Relaxed structures from a DFT study of the step H* + H* → H2(g) (at neighbouring atoms of two dimers in one row (Ge-H and Ge-H)) on otherwise clean Si(001)-2×1

They can include metastable forms, forms that only their symmetry keeps from distorting, and reference structures, such as a clean host or a free molecule. Many lattices were held, and may come from another functional. Learned potentials proposed many of the starting structures, and made any amorphous part.

A slab (2 Ge, 34 H and 110 Si atoms), relaxed in r2SCAN+rVV10 with the first 64 atoms held:
146
Lattice="15.3748 0 0 0 15.3748 0 0 0 20" pbc="T T F"
H 1.922 0.789 4.75
H 5.766 0.789 4.75
H 9.609 0.789 4.75
H 13.453 0.789 4.75
H 1.922 3.055 4.75
H 5.766 3.055 4.75
H 9.609 3.055 4.75
H 13.453 3.055 4.75
H 1.922 4.633 4.75
H 5.766 4.633 4.75
H 9.609 4.633 4.75
H 13.453 4.633 4.75
H 1.922 6.899 4.75
H 5.766 6.899 4.75
H 9.609 6.899 4.75
H 13.453 6.899 4.75
H 1.922 8.476 4.75
H 5.766 8.476 4.75
H 9.609 8.476 4.75
H 13.453 8.476 4.75
H 1.922 10.742 4.75
H 5.766 10.742 4.75
H 9.609 10.742 4.75
H 13.453 10.742 4.75
H 1.922 12.32 4.75
H 5.766 12.32 4.75
H 9.609 12.32 4.75
H 13.453 12.32 4.75
H 1.922 14.586 4.75
H 5.766 14.586 4.75
H 9.609 14.586 4.75
H 13.453 14.586 4.75
Si 1.922 1.922 5.718
Si 5.766 1.922 5.718
Si 9.609 1.922 5.718
Si 13.453 1.922 5.718
Si 1.922 5.766 5.718
Si 5.766 5.766 5.718
Si 9.609 5.766 5.718
Si 13.453 5.766 5.718
Si 1.922 9.609 5.718
Si 5.766 9.609 5.718
Si 9.609 9.609 5.718
Si 13.453 9.609 5.718
Si 1.922 13.453 5.718
Si 5.766 13.453 5.718
Si 9.609 13.453 5.718
Si 13.453 13.453 5.718
Si 0 1.922 7.077
Si 3.844 1.922 7.077
Si 7.687 1.922 7.077
Si 11.531 1.922 7.077
Si 0 5.766 7.077
Si 3.844 5.766 7.077
Si 7.687 5.766 7.077
Si 11.531 5.766 7.077
Si 0 9.609 7.077
Si 3.844 9.609 7.077
Si 7.687 9.609 7.077
Si 11.531 9.609 7.077
Si 0 13.453 7.077
Si 3.844 13.453 7.077
Si 7.687 13.453 7.077
Si 11.531 13.453 7.077
Si 3.862 0 8.435
Si 7.629 -0.001 8.435
Si 11.543 0.002 8.436
Si 15.311 0.001 8.429
Si 3.899 3.84 8.421
Si 7.667 3.845 8.431
Si 11.589 3.844 8.431
Si 15.359 3.842 8.428
Si 3.861 7.687 8.431
Si 7.632 7.69 8.432
Si 11.551 7.689 8.431
Si 15.315 7.688 8.426
Si 3.908 11.533 8.426
Si 7.68 11.525 8.447
Si 11.588 11.528 8.439
Si 15.363 11.533 8.431
Si 1.95 3.841 9.685
Si 9.633 3.841 9.692
Si 1.893 7.688 9.684
Si 9.589 7.709 9.694
Si 1.956 11.535 9.686
Si 9.647 11.523 9.728
Si 1.89 15.373 9.687
Si 9.58 15.364 9.703
Si 13.424 0.001 9.884
Si 5.78 3.828 9.87
Si 13.483 3.835 9.878
Si 5.74 7.693 9.882
Si 13.431 7.692 9.88
Si 5.788 11.542 9.884
Si 13.486 11.544 9.881
Si 5.739 15.366 9.891
Si 1.918 1.921 11.01
Si 9.605 1.924 11.023
Si 1.918 5.765 11.006
Si 9.612 5.781 10.993
Si 1.922 9.611 11.007
Si 1.922 13.454 11.018
Si 9.59 13.454 11.038
Si 9.598 9.588 11.068
Si 5.758 1.918 11.292
Si 13.45 1.921 11.295
Si 5.727 5.75 11.258
Si 13.471 5.76 11.269
Si 5.747 9.619 11.284
Si 13.47 9.62 11.277
Si 5.781 13.452 11.311
Si 13.445 13.461 11.294
Si 0.103 1.813 12.546
Si 3.732 2.024 12.544
Si 11.422 2.021 12.548
Si 3.726 5.653 12.545
Si 7.757 5.748 12.473
Si 11.446 5.657 12.506
Si 0.108 5.87 12.541
Si 0.111 9.508 12.538
Si 3.731 9.722 12.544
Si 7.762 9.658 12.527
Si 3.743 13.345 12.547
Si 0.099 13.563 12.545
Si 7.776 1.786 12.558
Si 11.478 9.773 12.567
Si 11.423 13.354 12.551
Si 7.813 13.514 12.551
Si 0.987 3.84 13.278
Si 8.699 3.782 13.273
Si 2.852 7.69 13.272
Si 10.761 7.72 13.297
Si 0.985 11.538 13.281
Si 2.852 15.369 13.281
Si 10.524 15.368 13.276
Ge 8.373 7.685 13.728
Ge 8.441 11.564 13.804
Si 0.627 0 14.003
Si 3.212 3.839 14.003
Si 10.92 3.854 13.988
Si 0.627 7.689 13.994
Si 3.209 11.534 14.003
Si 10.926 11.561 14.031
Si 8.302 15.348 13.979
H 8.02 7.624 15.22
H 7.776 11.54 15.194

A slab (2 Ge, 34 H and 110 Si atoms), relaxed in rev-vdW-DF2 with the first 64 atoms held:
146
Lattice="15.3748 0 0 0 15.3748 0 0 0 20" pbc="T T F"
H 1.922 0.789 4.75
H 5.766 0.789 4.75
H 9.609 0.789 4.75
H 13.453 0.789 4.75
H 1.922 3.055 4.75
H 5.766 3.055 4.75
H 9.609 3.055 4.75
H 13.453 3.055 4.75
H 1.922 4.633 4.75
H 5.766 4.633 4.75
H 9.609 4.633 4.75
H 13.453 4.633 4.75
H 1.922 6.899 4.75
H 5.766 6.899 4.75
H 9.609 6.899 4.75
H 13.453 6.899 4.75
H 1.922 8.476 4.75
H 5.766 8.476 4.75
H 9.609 8.476 4.75
H 13.453 8.476 4.75
H 1.922 10.742 4.75
H 5.766 10.742 4.75
H 9.609 10.742 4.75
H 13.453 10.742 4.75
H 1.922 12.32 4.75
H 5.766 12.32 4.75
H 9.609 12.32 4.75
H 13.453 12.32 4.75
H 1.922 14.586 4.75
H 5.766 14.586 4.75
H 9.609 14.586 4.75
H 13.453 14.586 4.75
Si 1.922 1.922 5.718
Si 5.766 1.922 5.718
Si 9.609 1.922 5.718
Si 13.453 1.922 5.718
Si 1.922 5.766 5.718
Si 5.766 5.766 5.718
Si 9.609 5.766 5.718
Si 13.453 5.766 5.718
Si 1.922 9.609 5.718
Si 5.766 9.609 5.718
Si 9.609 9.609 5.718
Si 13.453 9.609 5.718
Si 1.922 13.453 5.718
Si 5.766 13.453 5.718
Si 9.609 13.453 5.718
Si 13.453 13.453 5.718
Si 0 1.922 7.077
Si 3.844 1.922 7.077
Si 7.687 1.922 7.077
Si 11.531 1.922 7.077
Si 0 5.766 7.077
Si 3.844 5.766 7.077
Si 7.687 5.766 7.077
Si 11.531 5.766 7.077
Si 0 9.609 7.077
Si 3.844 9.609 7.077
Si 7.687 9.609 7.077
Si 11.531 9.609 7.077
Si 0 13.453 7.077
Si 3.844 13.453 7.077
Si 7.687 13.453 7.077
Si 11.531 13.453 7.077
Si 3.862 0 8.447
Si 7.628 -0.001 8.448
Si 11.542 0.002 8.447
Si 15.31 0.001 8.442
Si 3.898 3.84 8.434
Si 7.668 3.845 8.442
Si 11.589 3.844 8.443
Si 15.359 3.842 8.439
Si 3.862 7.687 8.443
Si 7.633 7.69 8.445
Si 11.55 7.689 8.443
Si 15.315 7.688 8.439
Si 3.908 11.534 8.439
Si 15.364 11.533 8.442
Si 7.68 11.525 8.458
Si 11.588 11.528 8.451
Si 1.948 3.841 9.71
Si 9.633 3.84 9.718
Si 1.894 7.689 9.71
Si 9.59 7.71 9.72
Si 1.955 11.536 9.711
Si 1.891 15.372 9.711
Si 9.581 15.362 9.728
Si 9.647 11.523 9.751
Si 13.422 0.001 9.903
Si 5.781 3.827 9.888
Si 13.485 3.835 9.896
Si 5.74 7.694 9.902
Si 13.429 7.692 9.899
Si 5.789 11.544 9.904
Si 13.487 11.544 9.898
Si 5.738 15.365 9.912
Si 1.918 1.921 11.046
Si 1.918 5.765 11.043
Si 9.612 5.781 11.031
Si 1.922 9.611 11.044
Si 9.607 1.923 11.058
Si 9.596 9.59 11.104
Si 1.923 13.454 11.055
Si 9.591 13.453 11.075
Si 5.759 1.918 11.319
Si 13.45 1.92 11.321
Si 5.724 5.749 11.283
Si 13.471 5.759 11.294
Si 5.747 9.62 11.311
Si 13.467 9.62 11.302
Si 5.782 13.453 11.341
Si 13.444 13.461 11.32
Si 11.451 5.642 12.55
Si 7.75 5.742 12.517
Si 0.098 1.803 12.589
Si 7.772 1.773 12.602
Si 3.737 2.034 12.587
Si 11.429 2.03 12.592
Si 3.73 5.644 12.589
Si 0.101 5.879 12.585
Si 0.103 9.499 12.581
Si 3.736 9.732 12.59
Si 7.757 9.665 12.572
Si 11.48 9.788 12.608
Si 3.749 13.335 12.592
Si 11.429 13.343 12.596
Si 7.811 13.524 12.596
Si 0.093 13.572 12.588
Si 0.989 3.84 13.323
Si 8.706 3.773 13.322
Si 2.85 7.69 13.316
Si 10.768 7.717 13.345
Si 0.985 11.537 13.325
Si 2.851 15.369 13.326
Si 10.522 15.369 13.319
Ge 8.364 7.685 13.786
Ge 8.447 11.572 13.865
Si 0.609 -0.001 14.09
Si 3.228 3.838 14.092
Si 10.944 3.852 14.08
Si 0.608 7.69 14.081
Si 3.224 11.534 14.093
Si 10.953 11.563 14.128
Si 8.285 15.347 14.068
H 8.011 7.622 15.293
H 7.755 11.545 15.26

A slab (2 Ge, 34 H and 110 Si atoms), relaxed in PBEsol with the first 64 atoms held:
146
Lattice="15.3748 0 0 0 15.3748 0 0 0 20" pbc="T T F"
H 1.922 0.789 4.75
H 5.766 0.789 4.75
H 9.609 0.789 4.75
H 13.453 0.789 4.75
H 1.922 3.055 4.75
H 5.766 3.055 4.75
H 9.609 3.055 4.75
H 13.453 3.055 4.75
H 1.922 4.633 4.75
H 5.766 4.633 4.75
H 9.609 4.633 4.75
H 13.453 4.633 4.75
H 1.922 6.899 4.75
H 5.766 6.899 4.75
H 9.609 6.899 4.75
H 13.453 6.899 4.75
H 1.922 8.476 4.75
H 5.766 8.476 4.75
H 9.609 8.476 4.75
H 13.453 8.476 4.75
H 1.922 10.742 4.75
H 5.766 10.742 4.75
H 9.609 10.742 4.75
H 13.453 10.742 4.75
H 1.922 12.32 4.75
H 5.766 12.32 4.75
H 9.609 12.32 4.75
H 13.453 12.32 4.75
H 1.922 14.586 4.75
H 5.766 14.586 4.75
H 9.609 14.586 4.75
H 13.453 14.586 4.75
Si 1.922 1.922 5.718
Si 5.766 1.922 5.718
Si 9.609 1.922 5.718
Si 13.453 1.922 5.718
Si 1.922 5.766 5.718
Si 5.766 5.766 5.718
Si 9.609 5.766 5.718
Si 13.453 5.766 5.718
Si 1.922 9.609 5.718
Si 5.766 9.609 5.718
Si 9.609 9.609 5.718
Si 13.453 9.609 5.718
Si 1.922 13.453 5.718
Si 5.766 13.453 5.718
Si 9.609 13.453 5.718
Si 13.453 13.453 5.718
Si 0 1.922 7.077
Si 3.844 1.922 7.077
Si 7.687 1.922 7.077
Si 11.531 1.922 7.077
Si 0 5.766 7.077
Si 3.844 5.766 7.077
Si 7.687 5.766 7.077
Si 11.531 5.766 7.077
Si 0 9.609 7.077
Si 3.844 9.609 7.077
Si 7.687 9.609 7.077
Si 11.531 9.609 7.077
Si 0 13.453 7.077
Si 3.844 13.453 7.077
Si 7.687 13.453 7.077
Si 11.531 13.453 7.077
Si 3.862 0 8.435
Si 7.623 -0.001 8.435
Si 11.542 0.002 8.435
Si 15.304 0.001 8.43
Si 3.903 3.84 8.421
Si 7.668 3.845 8.43
Si 11.593 3.844 8.431
Si 15.359 3.842 8.427
Si 3.861 7.688 8.431
Si 7.627 7.69 8.431
Si 11.551 7.689 8.43
Si 15.309 7.688 8.427
Si 3.914 11.534 8.426
Si 7.682 11.525 8.446
Si 11.593 11.528 8.438
Si 15.363 11.533 8.431
Si 1.952 3.841 9.684
Si 9.634 3.842 9.693
Si 1.891 7.689 9.684
Si 9.586 7.711 9.69
Si 1.959 11.536 9.685
Si 9.65 11.521 9.727
Si 1.888 15.372 9.685
Si 9.577 15.363 9.702
Si 13.419 0.001 9.884
Si 5.783 3.827 9.868
Si 13.487 3.834 9.877
Si 5.737 7.695 9.883
Si 13.426 7.693 9.881
Si 5.792 11.544 9.884
Si 13.49 11.545 9.88
Si 5.735 15.365 9.892
Si 1.918 1.92 11.013
Si 9.606 1.924 11.025
Si 1.917 5.765 11.009
Si 9.611 5.783 10.995
Si 1.921 9.611 11.01
Si 1.922 13.454 11.021
Si 9.592 13.454 11.04
Si 9.599 9.586 11.071
Si 5.758 1.919 11.288
Si 13.449 1.921 11.291
Si 5.72 5.749 11.25
Si 13.471 5.76 11.264
Si 5.745 9.622 11.281
Si 13.47 9.621 11.273
Si 5.783 13.452 11.31
Si 13.444 13.462 11.291
Si 0.1 1.795 12.543
Si 3.735 2.041 12.542
Si 11.425 2.039 12.547
Si 3.727 5.636 12.545
Si 11.448 5.635 12.502
Si 7.748 5.748 12.466
Si 0.104 5.886 12.54
Si 0.107 9.492 12.537
Si 3.732 9.741 12.544
Si 7.759 9.666 12.527
Si 3.746 13.328 12.544
Si 0.095 13.581 12.543
Si 7.773 1.765 12.555
Si 11.48 9.792 12.564
Si 11.427 13.343 12.552
Si 7.814 13.529 12.552
Si 1.002 3.839 13.229
Si 8.719 3.772 13.224
Si 2.836 7.69 13.223
Si 10.746 7.72 13.238
Si 0.999 11.539 13.233
Si 2.837 15.369 13.232
Si 10.505 15.371 13.225
Ge 8.373 7.686 13.717
Ge 8.45 11.574 13.798
Si 0.628 0 14.029
Si 3.21 3.837 14.031
Si 10.923 3.855 14.018
Si 0.627 7.689 14.019
Si 3.207 11.536 14.03
Si 8.301 15.347 14.006
Si 10.924 11.564 14.054
H 8.053 7.619 15.225
H 7.784 11.548 15.198
